Relaxed structures: amorphous SiO2/HfO2 with an oxide layer of 75% Dy and 25% Ga

Each slab has the added oxide between SiO2 below and HfO2 above. Learned potentials melted, quenched and relaxed it. DFT then relaxed only its middle, for up to 12 steps.

A slab (Dy6Ga2Hf24O108Si24), relaxed in r2SCAN:
164
Lattice="10.5 0 0 0 10.5 0 0 0 29" pbc="T T F"
O 4.016 4.548 5.273
O 9.2 5.596 5.345
O 1.372 5.433 5.392
O 5.059 8.904 5.354
O 6.581 5.103 5.479
O 3.246 7.139 5.453
O 7.426 7.683 5.518
O 5.934 2.507 5.637
O 7.062 10.428 5.591
O 8.515 2.015 5.74
O 2.529 9.743 5.731
O 0.161 3.307 5.913
Si 5.436 4.038 5.944
Si 2.9 5.617 5.86
Si 7.759 6.128 5.927
O 0.315 0.647 6.043
Si 3.629 8.592 6.024
Si 6.535 8.962 6.02
Si 0.003 4.905 6.066
Si 7.073 1.446 6.171
Si 9.963 1.967 6.443
Si 1.467 10.311 6.816
O 2.956 5.472 7.486
O 7.894 6.068 7.538
O 0.84 8.974 7.534
O 5.168 4.098 7.56
O 10.377 5.223 7.665
O 3.792 8.636 7.66
O 6.391 8.9 7.659
O 7.075 1.338 7.789
O 2.117 0.875 7.89
O 5.305 6.587 8.019
O 9.82 1.981 8.063
Si 4.356 5.309 8.284
O 4.625 1.343 8.368
Si 5.158 8.145 8.402
Si 9.157 5.873 8.518
Si 6.096 1.643 9.039
O 9.735 7.371 9.03
Si 0.234 8.692 9.022
Si 3.194 1.139 9.064
O 10 10.134 9.461
Si 9.926 1.304 9.551
O 6.466 3.148 9.599
O 3.097 2.595 9.735
O 8.644 4.838 9.679
O 3.877 5.155 9.821
O 1.654 8.375 9.787
O 4.573 8.265 9.929
O 3.166 10.469 10.188
O 6.245 0.663 10.314
O 8.715 2.139 10.256
Si 7.885 3.535 10.333
Si 3.084 8.866 10.382
O 0.707 1.709 10.468
Si 3.25 3.877 10.647
O 1.729 4.118 11.201
Si 1.151 2.631 11.758
Si 6.683 0.374 11.867
O 4.223 3.941 11.922
O 7.556 3.884 11.885
O 2.95 8.24 11.909
O 8.243 0.117 12.035
O 0.182 8.084 12.191
O 5.774 9.636 12.338
O 2.338 1.98 12.607
O 10.353 2.881 12.657
Dy 3.763 6.021 12.674
O 6.284 1.742 12.819
Si 1.578 8.18 12.922
Si 7.119 3.136 13.268
Dy 9.496 9.537 13.298
Dy 4.047 2.622 13.714
O 2.124 6.914 13.843
O 5.28 6.887 13.825
Ga 5.911 8.642 13.847
O 1.515 9.42 13.956
Si 9.955 3.502 14.117
O 5.945 3.885 14.101
O 8.403 2.977 14.234
O 10.221 5.071 14.217
O 3.48 4.702 14.514
O 7.665 8.796 14.468
O 4.688 9.568 14.924
O 9.638 0.058 15.216
O 0.448 2.925 15.307
Dy 1.429 5.254 15.479
Hf 5.372 5.405 15.47
O 7.207 5.863 15.617
Dy 2.72 8.536 15.615
O 6.898 0.804 15.934
O 3.964 1.992 15.927
Hf 8.115 9.747 16.2
Hf 5.096 0.348 16.403
O 4.371 6.977 16.457
O 1.184 7.2 16.457
Dy 0.393 1.207 16.648
Ga 8.143 6.295 17.04
O 8.941 7.911 17.006
O 1.454 9.737 17.155
O 5.322 4.279 17.324
O 3.781 9.42 17.409
O 2.421 4.477 17.534
O 9.473 5.167 17.592
O 6.358 9.441 17.63
O 9.48 10.188 17.726
Hf 3.737 2.931 17.782
Hf 0.252 8.25 17.863
Hf 5.011 7.869 18.11
O 2.225 1.565 18.254
O 6.686 6.602 18.298
O 4.869 1.235 18.361
O 9.94 2.18 18.446
Hf 2.598 10.273 18.941
Hf 9.546 4.001 19.094
O 1.165 6.983 19.133
Hf 5.858 4.993 19.213
Hf 2.362 5.49 19.319
O 4.248 6.419 19.296
Hf 6.219 0.096 19.413
Hf 9.264 0.492 19.486
O 7.573 1.478 19.463
O 4.173 3.826 19.689
O 7.646 4.162 19.746
O 0.767 9.617 19.658
O 0.88 4.141 19.844
O 4.392 9.294 19.771
O 7.861 9.429 19.852
O 2.527 0.009 21.44
O 6.03 0.007 21.438
O 9.526 0.008 21.443
O 2.528 5.256 21.429
O 6.03 5.258 21.428
O 9.528 5.256 21.427
O 2.528 2.728 21.628
O 6.025 2.729 21.628
O 9.526 2.729 21.629
O 2.528 7.982 21.633
O 6.027 7.981 21.632
O 9.528 7.981 21.633
Hf 0.778 3.843 21.91
Hf 4.277 3.842 21.912
Hf 7.776 3.843 21.91
Hf 0.778 9.096 21.925
Hf 4.278 9.094 21.923
Hf 7.777 9.095 21.924
Hf 2.527 1.259 23.023
Hf 6.027 1.257 23.022
Hf 9.526 1.261 23.024
Hf 2.527 6.504 23.015
Hf 6.027 6.504 23.015
Hf 9.527 6.503 23.015
O 0.777 2.404 23.439
O 4.275 2.402 23.443
O 7.775 2.404 23.441
O 0.777 5.208 23.385
O 4.278 5.208 23.385
O 7.78 5.209 23.385
O 0.777 7.649 23.444
O 4.276 7.648 23.445
O 7.775 7.649 23.443
O 0.778 10.463 23.4
O 4.281 10.46 23.397
O 7.775 10.462 23.399

A slab (Dy6Ga2Hf24O108Si24), relaxed in r2SCAN:
164
Lattice="10.5 0 0 0 10.5 0 0 0 29" pbc="T T F"
O 4.233 2.712 5.147
O 6.726 3.791 5.077
O 1.91 1.123 5.537
O 9.252 4.657 5.574
O 4.84 5.424 5.741
Si 5.255 3.833 5.763
O 0.233 6.815 5.891
O 0.331 9.541 5.912
Si 3.357 1.663 6.064
Si 7.985 3.82 6.105
O 4.16 0.255 6.291
O 8.288 2.269 6.424
O 8.543 8.26 6.366
Si 10.364 5.351 6.529
Si 10.164 8.204 6.526
Si 1.011 0.326 6.638
O 1.026 4.237 6.672
O 6.202 9.382 6.765
O 4.175 7.852 6.897
Si 4.406 6.244 7.107
Si 4.647 9.438 7.144
O 10.489 1.35 7.344
O 2.946 2.609 7.344
O 5.408 3.419 7.359
Si 7.622 9.087 7.419
O 7.623 4.59 7.495
O 3.037 5.492 7.498
Si 8.918 1.454 7.662
Si 2.288 4.052 7.673
O 8.337 10.475 7.756
O 1.908 10.267 7.862
O 9.9 5.67 8.061
O 10.433 8.205 8.14
Si 6.268 4.406 8.348
O 5.475 5.844 8.316
O 4.267 9.809 8.685
O 7.386 8.302 8.804
O 8.599 2.178 9.059
Si 10.288 6.881 9.067
O 1.77 3.896 9.207
Si 2.75 10.081 9.25
O 6.63 3.778 9.801
O 1.06 6.345 9.949
O 2.232 8.827 10.059
O 9.204 7.199 10.231
O 2.732 0.855 10.281
Si 7.66 2.58 10.29
Si 7.791 7.998 10.313
Si 1.462 4.823 10.475
O 6.784 1.316 10.734
O 6.683 7.056 10.997
O 7.87 9.374 11.139
O 2.764 5.201 11.317
O 8.686 2.947 11.478
O 0.33 4.277 11.472
Dy 2.454 7.466 11.589
Si 6.974 0.093 11.804
Si 2.33 1.284 11.789
O 0.764 1.766 11.761
Si 10.175 2.932 12.117
O 5.481 10.221 12.265
O 4.426 6.948 12.413
O 3.401 2.29 12.486
Si 6.025 6.827 12.451
O 2.378 10.425 12.826
O 6.25 5.195 12.853
Dy 3.988 4.638 13.006
O 7.878 0.528 13.061
O 0.91 7.379 13.121
O 9.977 2.928 13.718
O 6.814 7.533 13.663
Dy 4.693 0.72 13.924
Si 1.747 10.008 14.297
Ga 7.221 5.532 14.429
O 2.639 5.844 14.388
Dy 8.597 9.621 14.443
Si 1.672 7.155 14.512
O 0.206 10.028 14.513
O 2.5 8.601 14.699
O 3.893 3.619 14.923
O 6.266 9.807 15.067
O 2.554 0.658 15.224
O 7.554 3.845 15.306
O 8.35 6.741 15.356
Hf 9.24 2.802 15.53
O 5.714 5.689 15.518
O 5.661 1.823 15.606
O 8.443 0.953 15.823
O 0.891 6.83 15.912
O 10.353 4.379 16.051
Dy 2.145 4.493 16.148
Dy 6.325 7.779 16.12
Hf 5.356 3.824 16.206
Ga 9.745 6.092 16.256
Hf 6.678 0.455 16.624
Si 2.21 1.182 16.758
O 0.763 1.971 16.858
O 8.082 9.117 16.963
O 3.268 2.391 17.131
O 3.959 4.962 17.34
O 5.386 9.48 17.441
O 2.49 10.475 17.778
O 9.302 6.226 18.037
O 5.749 2.845 18.142
O 8.792 2.804 18.071
O 6.121 6.559 18.184
O 1.359 4.45 18.314
O 0.217 9.345 18.26
O 7.238 0.524 18.831
Hf 0.2 2.901 18.848
Hf 8.819 9.536 18.768
Hf 4.173 6.18 18.93
O 2.303 6.891 18.914
Hf 3.773 2.63 19.063
Hf 0.532 6.16 19.299
O 1.904 1.848 19.413
Hf 7.311 2.723 19.376
Hf 7.755 6.434 19.386
Hf 5.602 9.629 19.361
Hf 1.329 10.332 19.418
O 7.275 8.445 19.584
O 9.982 0.837 19.757
O 4.556 0.937 19.836
O 7.246 4.584 19.807
O 4.172 4.43 19.909
O 9.963 4.486 19.947
O 9.666 7.746 19.913
O 4.495 8.048 19.878
O 0.658 2.73 21.488
O 5.908 2.732 21.488
O 0.656 6.22 21.49
O 5.907 6.223 21.49
O 0.654 9.721 21.486
O 5.904 9.726 21.484
O 3.381 2.723 21.688
O 8.629 2.724 21.682
O 3.378 6.22 21.689
O 8.629 6.223 21.686
O 3.376 9.719 21.682
O 8.627 9.724 21.676
Hf 4.49 0.971 21.97
Hf 9.742 0.974 21.968
Hf 4.495 4.472 21.976
Hf 9.745 4.473 21.972
Hf 4.49 7.97 21.972
Hf 9.741 7.973 21.969
Hf 1.906 2.72 23.076
Hf 7.157 2.722 23.072
Hf 1.905 6.218 23.077
Hf 7.156 6.223 23.075
Hf 1.904 9.717 23.073
Hf 7.155 9.723 23.068
O 0.608 0.974 23.442
O 5.859 0.976 23.441
O 0.608 7.97 23.445
O 5.86 7.977 23.443
O 3.049 0.965 23.495
O 8.301 0.971 23.493
O 0.612 4.473 23.45
O 3.054 4.468 23.502
O 5.862 4.476 23.451
O 8.304 4.471 23.496
O 3.049 7.97 23.5
O 8.301 7.976 23.494

A slab (Dy6Ga2Hf24O108Si24), relaxed in r2SCAN:
164
Lattice="10.5 0 0 0 10.5 0 0 0 30" pbc="T T F"
O 2.177 1.953 5.395
O 4.917 3.121 5.657
O 10.025 1.533 5.813
O 7.594 2.522 5.91
O 1.139 9.95 5.915
O 7.888 10.375 6.042
Si 1.027 1.058 6.173
Si 3.613 2.255 6.168
O 4.228 0.771 6.342
O 7.317 7.693 6.439
Si 8.544 1.323 6.458
Si 6.32 3.353 6.494
O 6.665 4.953 6.502
O 0.892 7.412 6.654
O 9.104 5.886 6.775
O 3.289 8.769 6.793
O 0.946 4.78 6.996
Si 1.653 8.799 6.962
Si 7.343 9.203 7.042
Si 7.544 6.204 7.082
Si 0.102 6.146 7.304
Si 4.272 9.977 7.312
O 5.803 9.532 7.434
O 3.107 3.1 7.468
O 1.308 1.248 7.779
O 6.145 2.661 7.973
Si 2.081 4.221 8.004
O 8.712 1.345 8.102
O 8.376 9.32 8.322
O 3.034 5.487 8.359
O 1.35 9.315 8.504
O 3.615 0.023 8.697
O 7.179 6.339 8.661
Si 2.012 0.276 8.89
O 10.498 6.438 8.883
Si 8.544 0.18 9.226
O 1.425 3.925 9.443
Si 5.873 3.059 9.532
O 5.005 4.38 9.495
Si 3.987 5.616 9.612
O 4.849 6.974 9.664
O 7.165 0.444 10.023
Si 6.416 6.738 9.998
O 9.702 0.004 10.276
O 8.822 5.226 10.345
O 5.097 1.89 10.386
Si 10.075 6.213 10.421
O 1.895 0.318 10.527
O 7.197 3.3 10.464
O 6.982 8.131 10.589
O 3.095 5.484 10.927
Si 1.878 4.394 10.995
Si 6.078 0.85 11.108
O 6.534 5.692 11.234
Si 7.73 4.585 11.327
O 9.83 7.557 11.278
O 2.417 2.889 11.363
O 0.536 5.294 11.38
Ga 9.648 9.3 11.598
O 5.419 9.957 11.694
Si 6.468 8.743 11.971
Si 1.883 10.334 12.073
O 6.779 1.422 12.499
O 7.874 9.514 12.536
O 2.525 8.921 12.562
O 0.337 10.202 12.663
O 8.291 4.402 12.839
Si 2.324 2.712 12.97
O 2.056 4.559 13.007
O 5.969 7.7 13.043
O 2.559 0.954 13.079
Si 7.427 0.336 13.513
O 0.748 2.669 13.45
O 3.632 2.981 13.928
Dy 10.383 4.688 13.855
O 5.382 5.065 13.885
Si 5.636 6.64 14.227
O 8.686 0.684 14.416
Hf 3.32 5.003 14.445
Hf 2.379 8.278 14.447
Dy 0.393 1.029 14.745
O 1.556 6.45 14.679
O 4.091 6.987 14.658
O 6.383 10.311 14.653
Dy 4.284 1.1 14.993
Dy 7.311 4.169 14.981
O 9.399 3.139 15.287
O 6.826 6.513 15.295
O 0.922 9.295 15.439
O 3.667 9.434 15.443
O 5.963 2.521 15.458
O 9.514 5.779 15.786
O 2.314 1.64 15.933
Ga 7.747 10.46 15.986
O 2.508 4.502 16.132
O 8.69 9.044 16.468
Dy 0.96 5.962 16.835
O 10.247 0.983 16.886
Dy 8.107 7.034 16.987
O 4.881 0.587 17.192
O 7.528 3.863 17.248
Hf 9.351 2.85 17.305
Hf 0.245 9.601 17.34
O 7.663 1.147 17.353
Hf 4.066 9.238 17.398
Hf 5.892 2.488 17.525
Hf 2.371 2.854 17.458
O 2.641 7.459 17.642
O 4.233 3.432 17.709
O 0.542 3.868 17.669
O 5.741 8.062 17.717
O 10.242 7.563 17.894
O 2.138 10.156 17.992
O 9.496 9.771 19.111
Hf 7.943 0.628 19.348
O 9.35 2.23 19.332
O 2.452 2.045 19.353
O 6.335 2.053 19.472
O 7.922 6.999 19.526
O 3.953 9.024 19.583
Hf 2.644 7.356 19.654
Hf 6.018 7.883 19.713
Hf 9.902 7.917 19.861
O 6.814 9.616 19.872
Hf 2.475 0.076 19.984
O 0.872 6.29 19.992
O 4.4 6.376 20.05
O 1.249 8.861 20.103
O 7.884 3.872 20.937
O 0.873 3.707 21.013
O 4.404 3.678 21.012
O 4.041 0.988 21.12
O 0.999 1.026 21.155
O 7.956 1.287 21.27
Hf 9.622 2.775 21.323
Hf 2.635 2.765 21.395
Hf 6.177 2.789 21.366
O 2.611 7.177 21.794
O 6.113 7.176 21.788
O 9.626 7.173 21.793
Hf 0.883 5.639 21.992
Hf 4.383 5.643 21.991
Hf 7.888 5.64 21.99
O 9.632 4.65 22.498
O 2.632 4.654 22.489
O 6.133 4.656 22.488
O 2.616 9.747 22.47
O 6.122 9.749 22.459
O 9.616 9.743 22.473
Hf 0.862 0.346 23.018
Hf 4.363 0.348 23.008
Hf 7.865 0.348 23.019
O 2.622 1.684 23.173
O 6.121 1.684 23.175
O 9.623 1.68 23.191
Hf 2.619 8.079 23.599
Hf 6.12 8.084 23.594
Hf 9.622 8.076 23.601
O 0.873 6.825 23.738
O 4.373 6.829 23.731
O 7.873 6.831 23.729
O 0.868 9.266 24.319
O 4.375 9.27 24.311
O 7.862 9.269 24.319

A slab (Dy6Ga2Hf24O108Si24), relaxed in r2SCAN:
164
Lattice="10.5 0 0 0 10.5 0 0 0 29" pbc="T T F"
O 7.251 0.693 5.239
O 4.544 0.043 5.323
O 0.292 7.362 5.27
O 1.915 9.595 5.395
O 9.718 9.804 5.355
O 3.735 7.748 5.464
O 5.562 2.706 5.713
O 0.119 4.393 5.688
Si 0.486 8.895 5.84
Si 3.477 9.357 5.845
Si 5.759 1.071 5.876
Si 8.717 0.44 5.971
O 9.642 1.796 5.97
O 4.323 5.068 5.97
Si 0.344 5.976 6.167
Si 3.5 6.407 6.426
Si 5.507 4.121 6.585
O 1.92 6.02 6.644
Si 10.071 3.192 6.682
O 6.832 5.11 6.717
O 9.479 6.137 7.096
O 8.721 3.647 7.447
O 8.28 10.356 7.443
O 5.866 0.78 7.473
O 0.529 8.757 7.474
O 3.595 9.379 7.474
Si 8.234 5.179 7.584
O 0.654 3.058 7.898
O 4.152 6.838 7.853
O 6.113 8.684 7.859
O 5.189 3.599 8.093
Si 6.819 10.139 8.126
Si 4.563 8.34 8.278
O 0.574 0.648 8.47
Si 0.458 9.596 8.846
O 7.553 4.913 9.075
Si 0.478 2.097 9.214
Si 6.12 3.992 9.39
O 1.833 9.355 9.678
O 7.202 10.014 9.705
O 9.725 9.244 9.826
O 4.044 0.667 9.923
O 4.274 8.598 9.868
O 6.327 2.486 9.973
O 7.957 7.338 9.985
O 9.624 2.261 10.069
O 1.723 2.403 10.221
Si 8.226 8.874 10.326
Si 3.237 9.791 10.347
O 5.65 5.125 10.45
Si 5.035 1.738 10.698
Ga 7.437 5.851 10.928
O 4.094 3.059 10.962
Si 2.537 2.991 11.479
Ga 9.355 3.168 11.622
O 8.16 4.455 11.82
O 2.453 4.614 11.918
O 2.828 9.944 11.931
O 5.594 1.041 11.994
O 7.99 9.054 11.954
O 0.459 3.439 12.409
Dy 4.543 5.483 12.372
O 6.548 6.749 12.389
O 2.742 1.993 12.757
O 3.358 7.129 12.824
O 0.147 6.027 12.93
Si 1.159 4.761 12.992
Si 2.415 0.468 13.144
O 8.976 1.832 13.096
Si 7.323 7.98 13.096
Dy 7.169 0.461 13.19
O 0.818 0.466 13.443
O 8.624 7.448 13.89
O 6.333 8.967 13.894
Si 10.061 1.165 14.21
O 4.574 4.41 14.228
Si 10.166 7.008 14.199
O 0.729 8.221 14.204
Hf 2.672 8.205 14.213
O 3.209 10.237 14.392
O 1.612 4.537 14.482
O 6.066 1.343 14.824
O 9.072 10.451 14.779
Hf 5.752 3.25 15.285
O 7.352 4.26 15.269
O 10.411 2.127 15.449
Dy 9.433 4.159 15.48
O 10.225 6.177 15.569
O 3.333 7.268 15.757
Dy 5.205 10.013 15.79
Dy 3.015 4.934 16.014
Si 8.743 9.868 16.291
O 7.194 9.483 16.389
O 4.416 3.317 16.731
O 9.479 8.511 16.666
O 9.108 0.509 17.419
O 9.137 3.479 17.433
O 1.744 3.37 17.489
O 5.021 8.656 17.548
O 4.862 0.755 17.554
O 1.805 5.987 17.639
O 4.993 5.971 17.597
O 1.745 0.823 17.738
Dy 6.905 7.339 17.693
O 1.724 8.527 17.706
O 8.766 6.139 17.82
Hf 0.059 2.135 17.899
Hf 0.041 7.282 17.891
Hf 3.372 2.071 18.062
Hf 3.438 7.459 18.064
O 6.89 3.71 18.986
O 7.083 8.894 19.15
Hf 8.648 4.651 19.159
O 10.261 8.843 19.25
Hf 1.625 9.922 19.222
Hf 5.259 10.073 19.2
O 3.552 3.643 19.333
Hf 1.703 4.722 19.273
Hf 5.304 4.816 19.266
Hf 8.601 10.182 19.325
O 0.017 3.549 19.45
O 3.466 8.938 19.491
O 10.424 0.919 19.641
O 6.941 0.834 19.719
O 3.482 0.936 19.729
O 0.107 6.146 19.655
O 3.406 6.199 19.706
O 6.868 6.175 19.677
O 1.707 5.007 21.348
O 5.207 5.005 21.346
O 8.704 5.007 21.349
O 1.708 10.257 21.345
O 5.205 10.254 21.347
O 8.704 10.257 21.344
O 1.707 2.284 21.541
O 5.206 2.281 21.541
O 8.706 2.283 21.54
O 1.705 7.532 21.539
O 5.206 7.529 21.541
O 8.705 7.532 21.54
Hf 3.455 1.167 21.832
Hf 6.955 1.166 21.831
Hf 10.456 1.169 21.828
Hf 3.455 6.416 21.829
Hf 6.955 6.416 21.832
Hf 10.455 6.417 21.832
Hf 1.707 3.752 22.932
Hf 5.207 3.751 22.93
Hf 8.706 3.752 22.931
Hf 1.707 9.002 22.928
Hf 5.206 9 22.93
Hf 8.706 9.002 22.927
O 3.457 5.043 23.302
O 6.953 5.043 23.304
O 10.456 5.045 23.304
O 3.455 10.293 23.304
O 6.956 10.293 23.303
O 10.455 10.295 23.297
O 3.456 2.602 23.358
O 6.957 2.602 23.357
O 10.456 2.604 23.356
O 3.455 7.852 23.354
O 6.956 7.852 23.357
O 10.456 7.855 23.355

A slab (Dy6Ga2Hf24O108Si24), relaxed in r2SCAN:
164
Lattice="10.5 0 0 0 10.5 0 0 0 29" pbc="T T F"
O 6.674 5.241 5.242
O 9.338 4.465 5.383
O 5.724 2.921 5.486
O 8.583 6.984 5.472
O 5.652 0.36 5.616
O 3.814 4.537 5.697
O 0.122 8.522 5.714
O 7.84 9.416 5.71
O 0.932 2.723 5.759
Si 5.435 4.437 5.941
Si 8.158 5.497 5.872
O 5.369 8.294 5.862
O 1.144 0.239 5.957
O 3.397 1.702 6.05
O 3.029 6.829 6.078
Si 9.041 8.372 6.128
Si 5.002 1.686 6.232
Si 0.051 3.935 6.337
Si 6.322 9.556 6.276
Si 1.845 1.586 6.459
O 1.177 5.092 6.559
O 2.973 9.179 6.604
Si 1.333 9.261 6.561
Si 2.759 5.348 6.66
Si 4.019 7.942 6.694
O 5.596 4.886 7.503
O 8.157 5.403 7.499
O 9.838 3.473 7.731
O 8.956 8.503 7.75
O 5.412 1.902 7.778
O 6.14 9.698 7.894
O 1.737 1.59 8.079
O 4.577 7.365 8.131
O 0.969 8.95 8.117
O 3.217 5.222 8.243
Si 8.679 4.283 8.55
Si 4.744 5.787 8.556
O 9.903 0.354 8.812
Si 9.995 9.21 8.762
O 7.448 3.324 9.008
Si 6.165 2.373 9.148
Si 0.755 1.227 9.322
Si 5.858 10.062 9.45
O 6.608 0.964 9.815
O 4.268 10.291 9.757
O 9.371 4.682 9.923
O 5.231 5.779 10.054
O 9.916 8.342 10.133
O 0.385 2.515 10.201
O 5.187 3.165 10.186
O 1.66 0.248 10.271
O 6.502 8.934 10.427
Si 3.162 0.162 10.892
Si 10.266 3.831 11.007
Si 5.088 4.527 11.072
O 0.87 4.885 11.483
O 8.475 6.396 11.537
Si 9.432 7.69 11.511
O 3.469 1.5 11.745
O 3.69 4.584 11.858
O 6.376 4.735 12.039
Si 6.805 8.883 12.03
O 3.197 9.449 11.992
O 8.492 8.888 12.202
O 9.525 3.179 12.291
Si 7.23 6.016 12.532
O 6.362 7.403 12.592
Ga 3.16 3.02 12.674
O 0.1 7.561 12.65
O 6.221 10.125 12.798
Dy 1.44 5.642 13.328
Si 2.775 9.696 13.533
O 1.254 10.37 13.49
Dy 0.064 1.927 13.683
O 1.715 3.419 13.729
Hf 10.021 9.193 13.922
Dy 5.777 1.265 14.025
O 4.461 3.008 13.974
O 7.768 5.567 13.988
O 8.972 0.345 14.184
O 2.689 8.183 14.219
O 3.833 0.068 14.418
O 3.206 5.811 14.965
O 8.714 8.031 15.038
O 0.096 5.342 15.187
Hf 8.811 6.151 15.492
Si 3.412 7.357 15.484
Hf 4.316 4.136 15.683
O 4.975 7.832 15.711
O 0.151 9.413 15.759
O 0.267 1.921 15.891
O 6.067 3.167 15.924
O 6.358 0.447 15.99
Dy 8.438 10.163 16.356
Dy 4.424 10.02 16.531
Ga 0.82 0.341 16.665
O 3.123 3.151 16.807
Dy 0.979 3.84 16.814
O 2.651 7.878 16.822
O 7.562 5.812 17.04
O 4.7 5.576 17.2
O 2.493 0.196 17.262
Hf 6.351 2.145 17.546
Hf 6.03 7.274 17.538
O 8.251 1.567 17.662
O 7.821 8.492 17.764
O 4.758 1.143 18.095
O 9.841 4.926 18.088
O 10.17 10.262 18.075
O 4.737 8.642 18.253
O 1.972 5.02 18.46
O 0.906 2.157 18.61
O 6.125 3.747 18.741
Hf 2.781 8.408 18.806
Hf 2.911 1.538 18.858
Hf 7.775 5.018 18.946
O 0.711 7.681 18.997
Hf 4.296 5.009 19.129
Hf 9.575 1.537 19.226
O 6.106 6.261 19.244
Hf 9.339 8.639 19.173
Hf 0.496 5.711 19.474
O 8.803 6.695 19.749
O 3.449 3.274 19.754
O 8.628 3.289 19.762
O 3.296 6.753 19.756
O 2.824 10.235 19.754
O 8.567 10.345 19.862
O 4.651 1.536 21.394
O 9.902 1.545 21.398
O 4.645 5.04 21.389
O 9.896 5.053 21.395
O 4.652 8.535 21.396
O 9.904 8.559 21.405
O 2.121 1.543 21.59
O 7.371 1.543 21.594
O 2.116 5.043 21.581
O 7.368 5.049 21.588
O 2.122 8.545 21.593
O 7.374 8.548 21.601
Hf 3.232 3.293 21.87
Hf 8.481 3.298 21.875
Hf 3.236 6.792 21.872
Hf 8.486 6.798 21.884
Hf 3.237 10.293 21.877
Hf 8.49 10.298 21.889
Hf 0.648 1.546 22.983
Hf 5.897 1.541 22.982
Hf 0.648 5.046 22.978
Hf 5.894 5.042 22.977
Hf 0.654 8.548 22.988
Hf 5.899 8.54 22.985
O 4.596 3.293 23.347
O 9.848 3.305 23.349
O 1.791 3.297 23.4
O 7.039 3.294 23.4
O 1.798 6.792 23.399
O 4.601 6.785 23.35
O 7.043 6.791 23.409
O 9.855 6.802 23.358
O 1.797 10.298 23.405
O 4.602 10.289 23.355
O 7.043 10.294 23.411
O 9.853 10.306 23.369

A slab (Dy6Ga2Hf24O108Si24), relaxed in r2SCAN:
164
Lattice="10.5 0 0 0 10.5 0 0 0 29" pbc="T T F"
O 9.456 5.36 5.219
O 6.75 5.894 5.24
O 4.896 7.964 5.215
O 4.37 0.25 5.515
O 0.571 7.324 5.515
O 1.628 4.806 5.601
O 2.514 9.02 5.616
O 4.18 5.397 5.673
Si 5.356 6.507 5.834
Si 4.083 9.208 5.939
O 6.089 2.103 5.982
O 3.513 2.834 5.96
Si 8.049 5.33 6.045
Si 0.357 5.767 5.954
O 0.042 10.028 5.969
Si 1.043 8.726 6.175
Si 4.574 1.642 6.333
Si 3.06 4.377 6.274
O 7.927 3.803 6.554
O 8.487 1.21 6.751
Si 7.349 2.369 6.962
Si 9.803 0.37 7.173
O 8.207 6.273 7.366
O 5.62 6.753 7.416
O 4.476 9.098 7.52
O 0.142 5.611 7.575
O 1.114 8.47 7.768
O 4.504 1.344 7.938
O 0.369 1.413 7.878
O 2.906 4.525 7.897
O 9.441 9.755 8.302
Si 4.758 7.742 8.354
O 6.78 2.412 8.498
Si 9.351 6.058 8.48
O 3.315 7.041 8.52
Si 0.017 8.71 8.925
Si 5.649 1.401 9.073
Si 2.785 5.613 9.06
O 9.534 7.484 9.203
O 6.309 10.492 9.335
Si 0.839 1.792 9.45
O 0.206 3.223 9.69
O 2.421 1.984 9.809
O 9.225 5.141 9.803
O 1.363 5.61 9.843
O 5.507 7.785 9.844
O 3.878 5.143 10.128
O 0.852 8.984 10.237
O 4.967 2.087 10.372
Si 0.163 4.641 10.405
O 0.241 0.86 10.649
Si 3.512 2.132 11.018
Dy 7.417 9.841 10.974
Si 0.284 9.921 11.441
Si 5.15 7.661 11.46
O 3.795 8.593 11.521
Si 3.735 5.118 11.726
O 9.331 9.564 11.947
O 3.243 0.818 11.988
O 3.454 3.499 11.951
O 0.309 4.561 12.015
O 4.979 6.158 12.075
O 6.694 0.825 12.217
O 6.367 8.363 12.32
O 2.507 5.919 12.413
Si 3.061 9.728 12.391
O 1.449 9.626 12.545
Si 1.173 5.374 13.172
Si 6.25 1.381 13.642
O 0.195 6.545 13.722
O 4.776 1.975 13.854
O 3.669 9.65 13.879
O 7.41 2.312 14.353
O 1.709 4.519 14.429
O 8.146 6.84 14.441
Hf 7.219 8.585 14.352
O 1.062 1.22 14.466
Hf 3.057 1.223 14.622
O 6.286 0.039 14.68
Si 9.601 6.271 14.925
O 9.401 4.662 15.159
O 5.264 5.005 15.223
O 8.673 9.671 15.21
Dy 0.444 3.082 15.573
O 5.841 8.067 15.636
Dy 7.16 4.332 15.698
Hf 3.915 8.708 15.764
Dy 0.31 10.135 15.852
Hf 7.665 0.96 15.994
O 2.796 2.624 15.976
Dy 3.472 4.848 16.108
O 2.789 7.198 16.123
O 2.768 10.38 16.096
O 10.069 7.014 16.264
O 9.555 1.476 16.373
O 6.56 2.552 16.743
O 7.705 5.692 17.629
O 0.814 2.972 17.741
O 4.251 8.748 17.764
O 0.854 0.358 17.858
O 7.446 0.5 17.911
O 4.312 6.025 17.865
O 8.025 8.457 17.89
O 4.499 1.034 18.05
Hf 2.588 1.856 18.012
Dy 6.154 7.338 17.968
Hf 9.509 7.231 18.243
O 0.891 8.107 18.154
O 3.374 3.625 18.334
Ga 9.897 1.951 18.374
Hf 2.743 7.407 18.41
Ga 6.164 1.959 18.467
O 8.575 3.114 18.729
O 5.983 3.567 19.358
Hf 7.78 4.713 19.463
Hf 4.388 4.839 19.534
Hf 7.842 9.831 19.515
Hf 4.45 10.073 19.501
O 6.065 8.838 19.605
Hf 0.832 9.767 19.574
O 9.659 0.788 19.835
O 9.365 6 19.799
O 9.596 8.734 19.777
O 2.729 8.889 19.766
O 2.548 0.939 19.866
O 2.745 6.125 19.914
O 6.099 6.066 19.899
O 6.146 0.841 20.027
O 0.845 4.921 21.604
O 4.352 4.921 21.606
O 7.846 4.918 21.607
O 0.845 10.17 21.603
O 4.355 10.171 21.605
O 7.846 10.169 21.608
O 0.845 2.194 21.796
O 4.347 2.196 21.798
O 7.844 2.194 21.804
O 0.847 7.445 21.796
O 4.349 7.446 21.799
O 7.847 7.444 21.801
Hf 2.597 1.081 22.087
Hf 6.096 1.078 22.093
Hf 9.594 1.079 22.09
Hf 2.598 6.331 22.087
Hf 6.098 6.329 22.091
Hf 9.596 6.33 22.089
Hf 0.846 3.665 23.185
Hf 4.347 3.665 23.188
Hf 7.846 3.664 23.191
Hf 0.848 8.915 23.186
Hf 4.35 8.915 23.188
Hf 7.849 8.914 23.19
O 2.595 2.517 23.611
O 6.094 2.514 23.618
O 9.597 2.517 23.615
O 2.596 4.957 23.557
O 6.096 4.955 23.564
O 9.595 4.957 23.562
O 2.598 7.767 23.613
O 6.098 7.764 23.617
O 9.6 7.767 23.613
O 2.598 10.208 23.556
O 6.097 10.205 23.566
O 9.597 10.207 23.563
